Relaxed structures from a DFT study of B in place of Al at the 180° domain wall on (10-10) in wurtzite AlN

They can include metastable forms and reference structures, such as a clean host or a free molecule. Learned potentials proposed many of the starting structures, and made any amorphous part.

The defect with the wall at one place (Al107BN108), relaxed in r2SCAN+rVV10:
216
Lattice="10.0516 0 0 0 9.1249 0 0.0001 1.5206 23.7574" pbc="T T T"
N 2.683 2.198 0.928
Al 4.593 2.197 0.932
N 7.71 2.197 0.932
Al 9.62 2.198 0.938
N 2.683 5.238 0.929
Al 4.593 5.238 0.932
N 7.71 5.238 0.931
Al 9.62 5.238 0.937
N 2.683 8.28 0.928
Al 4.593 8.28 0.931
N 7.71 8.28 0.93
Al 9.62 8.28 0.935
N 0.189 0.676 1.786
Al 2.068 0.676 1.771
N 5.215 0.676 1.779
Al 7.094 0.676 1.772
N 0.189 3.718 1.791
Al 2.067 3.718 1.774
N 5.215 3.718 1.781
Al 7.094 3.718 1.775
N 0.189 6.76 1.785
Al 2.068 6.759 1.771
N 5.215 6.759 1.779
Al 7.094 6.76 1.772
N 2.694 0.676 3.536
Al 4.583 0.676 3.54
N 7.72 0.676 3.537
Al 9.608 0.675 3.548
N 2.693 3.718 3.54
Al 4.583 3.718 3.543
N 7.721 3.718 3.54
N 2.694 6.76 3.535
Al 4.583 6.759 3.54
N 7.72 6.76 3.537
Al 9.608 6.76 3.548
Al 9.61 3.718 3.556
N 0.182 2.192 4.431
Al 2.075 2.195 4.418
N 5.208 2.196 4.415
Al 7.102 2.196 4.418
N 0.182 5.244 4.431
Al 2.075 5.241 4.418
N 5.208 5.24 4.415
Al 7.102 5.24 4.418
N 0.181 8.28 4.428
Al 2.075 8.28 4.415
N 5.208 8.28 4.413
Al 7.101 8.28 4.416
N 2.695 2.193 6.178
Al 4.588 2.195 6.175
N 7.724 2.194 6.177
Al 9.616 2.187 6.196
N 2.695 5.243 6.178
Al 4.588 5.241 6.175
N 7.724 5.242 6.177
Al 9.616 5.249 6.196
N 2.697 8.28 6.172
Al 4.588 8.28 6.172
N 7.722 8.28 6.176
Al 9.612 8.28 6.19
N 5.212 3.718 7.046
N 0.184 0.661 7.093
Al 2.076 0.671 7.06
N 5.21 0.675 7.052
Al 7.102 0.674 7.058
N 0.185 3.718 7.057
Al 2.075 3.718 7.052
Al 7.103 3.718 7.051
N 0.184 6.775 7.093
Al 2.076 6.765 7.06
N 5.21 6.761 7.052
Al 7.102 6.761 7.058
N 2.694 0.66 8.818
Al 4.599 0.665 8.813
N 7.73 0.68 8.812
N 2.704 3.718 8.807
Al 4.594 3.718 8.805
N 7.724 3.718 8.809
Al 9.617 3.718 8.816
N 2.694 6.776 8.818
Al 4.599 6.771 8.813
N 7.73 6.756 8.812
Al 9.615 0.661 8.866
Al 9.615 6.775 8.866
N 0.197 2.199 9.683
Al 2.08 2.195 9.675
N 5.209 2.196 9.677
Al 7.098 2.197 9.681
N 0.197 5.237 9.683
Al 2.08 5.241 9.675
N 5.209 5.24 9.677
Al 7.098 5.239 9.681
Al 2.044 8.28 9.712
N 5.259 8.28 9.687
Al 7.16 8.28 9.704
N 0.123 8.28 9.875
N 2.703 2.18 11.439
Al 4.594 2.183 11.442
N 7.747 2.2 11.434
Al 9.616 2.157 11.432
N 7.747 5.235 11.434
N 2.703 5.256 11.439
Al 4.594 5.253 11.442
Al 9.616 5.279 11.432
N 2.749 8.28 11.43
Al 4.614 8.28 11.436
N 7.952 8.28 11.435
B 9.615 8.28 11.429
Al 2.047 6.794 12.241
N 0.107 6.936 12.178
N 0.107 9.625 12.178
Al 2.047 9.766 12.241
N 0.181 3.718 12.261
Al 2.094 3.718 12.269
N 5.198 3.718 12.267
Al 7.114 3.718 12.273
N 5.268 6.771 12.253
Al 7.196 6.783 12.272
N 5.268 9.79 12.253
Al 7.195 9.778 12.272
Al 0.271 3.718 14.112
N 2.178 3.718 14.116
Al 5.283 3.718 14.117
N 7.191 3.718 14.123
Al 0.22 6.796 14.069
N 2.131 6.759 14.087
Al 5.314 6.763 14.103
N 7.218 6.764 14.126
Al 0.22 9.765 14.069
N 2.131 9.802 14.087
Al 5.314 9.797 14.104
N 7.218 9.797 14.126
Al 2.781 2.185 14.937
N 4.663 2.186 14.949
N 9.694 2.184 14.93
Al 2.781 5.251 14.937
N 4.663 5.25 14.949
N 9.694 5.251 14.93
Al 2.771 8.28 14.927
N 4.658 8.28 14.944
Al 7.817 2.2 14.956
Al 7.817 5.236 14.956
Al 7.816 8.28 14.974
N 9.682 8.28 14.975
Al 0.275 2.189 16.701
N 2.162 2.193 16.705
Al 5.297 2.194 16.714
N 7.188 2.196 16.717
Al 0.275 5.247 16.701
N 2.162 5.243 16.705
Al 5.297 5.241 16.713
N 7.188 5.239 16.717
Al 0.278 8.28 16.72
N 2.166 8.28 16.703
Al 5.29 8.28 16.713
N 7.178 8.28 16.727
Al 2.78 3.718 17.579
N 4.674 3.718 17.585
Al 7.809 3.718 17.591
N 9.704 3.718 17.573
Al 2.782 6.76 17.586
N 4.674 6.759 17.591
Al 7.807 6.759 17.596
N 9.701 6.759 17.59
Al 2.782 9.8 17.586
N 4.674 9.801 17.591
Al 7.807 9.801 17.596
N 9.7 9.802 17.591
Al 0.271 3.718 19.341
N 2.164 3.718 19.343
Al 5.296 3.718 19.348
N 2.163 6.76 19.348
N 2.163 9.8 19.348
N 7.19 3.718 19.351
Al 0.271 6.758 19.351
Al 5.296 6.76 19.352
N 7.189 6.759 19.355
Al 0.271 9.802 19.351
Al 5.296 9.801 19.352
N 7.189 9.801 19.356
Al 2.788 2.198 20.221
N 4.677 2.198 20.229
Al 7.815 2.198 20.227
N 9.704 2.2 20.228
Al 2.788 5.238 20.221
N 4.677 5.238 20.229
Al 7.814 5.238 20.227
N 9.704 5.236 20.228
Al 2.788 8.28 20.223
N 4.677 8.28 20.231
Al 7.814 8.28 20.228
N 9.703 8.28 20.231
Al 0.278 2.198 21.994
N 2.156 2.197 21.983
Al 5.304 2.197 21.994
N 7.183 2.198 21.988
Al 0.278 5.237 21.994
N 2.156 5.238 21.983
Al 5.304 5.238 21.994
N 7.183 5.238 21.988
Al 0.278 8.28 21.996
N 2.156 8.28 21.985
Al 5.304 8.28 21.996
N 7.182 8.28 21.989
Al 2.777 3.718 22.833
N 4.687 3.718 22.837
Al 7.805 3.718 22.837
N 9.715 3.718 22.841
Al 2.777 6.758 22.833
N 4.687 6.759 22.837
Al 7.804 6.759 22.836
N 9.715 6.758 22.84
Al 2.777 9.801 22.832
N 4.687 9.801 22.836
Al 7.804 9.801 22.835
N 9.715 9.802 22.839

The defect with the wall at one place (Al107BN108), relaxed in r2SCAN+rVV10:
216
Lattice="10.0516 0 0 0 9.1249 0 0.0001 1.5206 23.7574" pbc="T T T"
N 2.682 2.198 0.93
Al 4.592 2.198 0.934
N 7.709 2.198 0.93
Al 9.619 2.198 0.937
N 2.682 5.238 0.929
Al 4.592 5.238 0.934
N 7.709 5.238 0.93
Al 9.619 5.238 0.936
N 2.682 8.281 0.928
Al 4.592 8.281 0.933
N 7.709 8.281 0.929
Al 9.619 8.281 0.934
N 0.188 0.676 1.785
Al 2.066 0.676 1.772
N 5.214 0.676 1.78
Al 7.093 0.676 1.771
N 0.187 3.718 1.79
Al 2.066 3.718 1.774
N 5.214 3.718 1.782
Al 7.093 3.718 1.774
N 0.188 6.76 1.784
Al 2.066 6.76 1.771
N 5.214 6.76 1.78
Al 7.093 6.76 1.771
N 2.692 0.676 3.536
Al 4.581 0.676 3.541
N 7.718 0.676 3.536
Al 9.606 0.675 3.547
N 2.69 3.718 3.54
Al 4.58 3.718 3.543
N 7.718 3.718 3.539
N 2.691 6.76 3.536
Al 4.581 6.76 3.541
N 7.718 6.76 3.535
Al 9.606 6.761 3.547
Al 9.607 3.718 3.555
N 0.179 2.192 4.43
Al 2.072 2.195 4.418
N 5.205 2.196 4.416
Al 7.1 2.196 4.416
N 0.179 5.244 4.43
Al 2.072 5.241 4.418
N 5.205 5.24 4.416
Al 7.1 5.24 4.416
N 0.178 8.28 4.427
Al 2.072 8.28 4.416
N 5.206 8.28 4.414
Al 7.099 8.28 4.415
N 2.691 2.193 6.178
Al 4.584 2.195 6.175
N 7.721 2.193 6.175
Al 9.612 2.187 6.194
N 2.691 5.243 6.178
Al 4.583 5.241 6.175
N 7.721 5.242 6.175
Al 9.612 5.249 6.194
N 2.694 8.28 6.173
Al 4.585 8.28 6.172
N 7.718 8.28 6.174
Al 9.608 8.28 6.189
N 5.207 3.718 7.047
Al 7.099 3.718 7.048
N 0.18 0.66 7.094
Al 2.073 0.67 7.061
N 5.205 0.674 7.054
Al 7.098 0.674 7.056
N 0.181 3.718 7.055
Al 2.071 3.718 7.052
N 0.18 6.776 7.094
Al 2.073 6.766 7.061
N 5.205 6.761 7.054
Al 7.098 6.761 7.056
N 2.688 0.659 8.819
Al 4.592 0.664 8.814
N 7.726 0.68 8.809
N 2.698 3.718 8.807
Al 4.587 3.718 8.804
N 7.719 3.718 8.804
Al 9.611 3.718 8.81
N 2.688 6.777 8.819
Al 4.592 6.771 8.814
N 7.726 6.756 8.809
Al 9.609 0.66 8.865
Al 9.608 6.776 8.865
N 0.191 2.2 9.679
Al 2.076 2.195 9.68
N 5.204 2.195 9.679
Al 7.095 2.198 9.68
N 0.191 5.236 9.679
Al 2.076 5.241 9.681
N 5.204 5.24 9.679
Al 7.095 5.238 9.68
Al 2.04 8.28 9.721
N 5.256 8.28 9.692
Al 7.161 8.28 9.705
N 0.116 8.28 9.882
N 2.686 2.181 11.443
Al 4.594 2.185 11.439
N 7.729 2.199 11.43
Al 9.614 2.158 11.422
N 7.729 5.236 11.43
N 2.687 5.254 11.443
Al 4.594 5.251 11.439
Al 9.614 5.277 11.422
N 2.734 8.28 11.433
Al 4.61 8.28 11.434
N 7.933 8.28 11.433
B 9.62 8.281 11.428
N 0.115 6.929 12.202
N 0.115 9.631 12.202
N 0.181 3.717 12.288
Al 2.072 3.718 12.299
N 5.207 3.718 12.303
Al 7.099 3.718 12.3
Al 2.037 6.795 12.28
N 5.259 6.771 12.298
Al 7.163 6.78 12.289
Al 2.037 9.766 12.28
N 5.259 9.79 12.298
Al 7.163 9.78 12.289
Al 9.607 3.718 14.049
N 2.702 6.764 14.033
Al 9.607 6.799 14.019
N 2.702 9.796 14.033
Al 9.606 9.761 14.019
N 2.71 3.718 14.054
Al 4.585 3.718 14.066
N 7.73 3.718 14.059
Al 4.59 6.763 14.051
N 7.736 6.765 14.062
Al 4.59 9.797 14.051
N 7.736 9.795 14.062
N 0.179 2.175 14.854
Al 2.089 2.191 14.883
N 5.198 2.193 14.9
Al 7.109 2.192 14.897
Al 2.089 5.244 14.883
N 5.198 5.243 14.9
Al 7.109 5.243 14.897
N 0.179 5.26 14.854
N 0.186 8.28 14.901
Al 2.09 8.28 14.896
N 5.192 8.28 14.906
Al 7.102 8.28 14.904
Al 0.261 2.189 16.722
N 2.17 2.194 16.736
N 7.2 2.196 16.749
Al 0.261 5.247 16.722
N 2.17 5.241 16.736
N 7.2 5.24 16.749
Al 0.269 8.28 16.747
N 2.179 8.28 16.748
Al 5.291 2.196 16.751
Al 5.291 5.24 16.751
Al 5.286 8.28 16.756
N 7.195 8.28 16.754
Al 2.787 3.718 17.576
N 4.666 3.718 17.594
Al 7.819 3.718 17.583
N 9.698 3.718 17.57
Al 2.791 6.757 17.586
N 4.668 6.757 17.6
Al 7.817 6.76 17.588
N 9.696 6.758 17.59
Al 2.791 9.803 17.586
N 4.668 9.803 17.601
Al 7.817 9.8 17.588
N 9.696 9.802 17.59
Al 0.276 3.718 19.343
N 2.166 3.718 19.344
N 7.193 3.718 19.349
Al 5.301 3.718 19.357
Al 0.276 6.758 19.354
N 2.166 6.759 19.351
Al 5.302 6.759 19.361
N 7.193 6.759 19.354
Al 0.276 9.803 19.354
N 2.166 9.802 19.351
Al 5.302 9.802 19.361
N 7.193 9.801 19.354
Al 2.789 2.199 20.222
N 4.679 2.198 20.232
Al 7.815 2.198 20.224
N 9.706 2.2 20.225
Al 2.789 5.237 20.222
N 4.679 5.237 20.232
Al 7.815 5.238 20.224
N 9.706 5.236 20.226
Al 2.789 8.28 20.223
N 4.679 8.28 20.233
Al 7.815 8.28 20.226
N 9.706 8.28 20.228
Al 0.279 2.199 21.994
N 2.157 2.198 21.985
Al 5.305 2.198 21.998
N 7.184 2.198 21.987
Al 0.279 5.237 21.994
N 2.157 5.238 21.985
Al 5.305 5.238 21.998
N 7.184 5.238 21.987
Al 0.279 8.28 21.996
N 2.157 8.28 21.986
Al 5.305 8.28 21.998
N 7.184 8.28 21.988
Al 2.778 3.718 22.834
N 4.688 3.718 22.839
Al 7.805 3.718 22.836
N 9.715 3.718 22.84
Al 2.777 6.759 22.834
N 4.688 6.759 22.839
Al 7.805 6.759 22.835
N 9.715 6.758 22.839
Al 2.778 9.802 22.833
N 4.688 9.802 22.838
Al 7.805 9.801 22.834
N 9.715 9.802 22.837
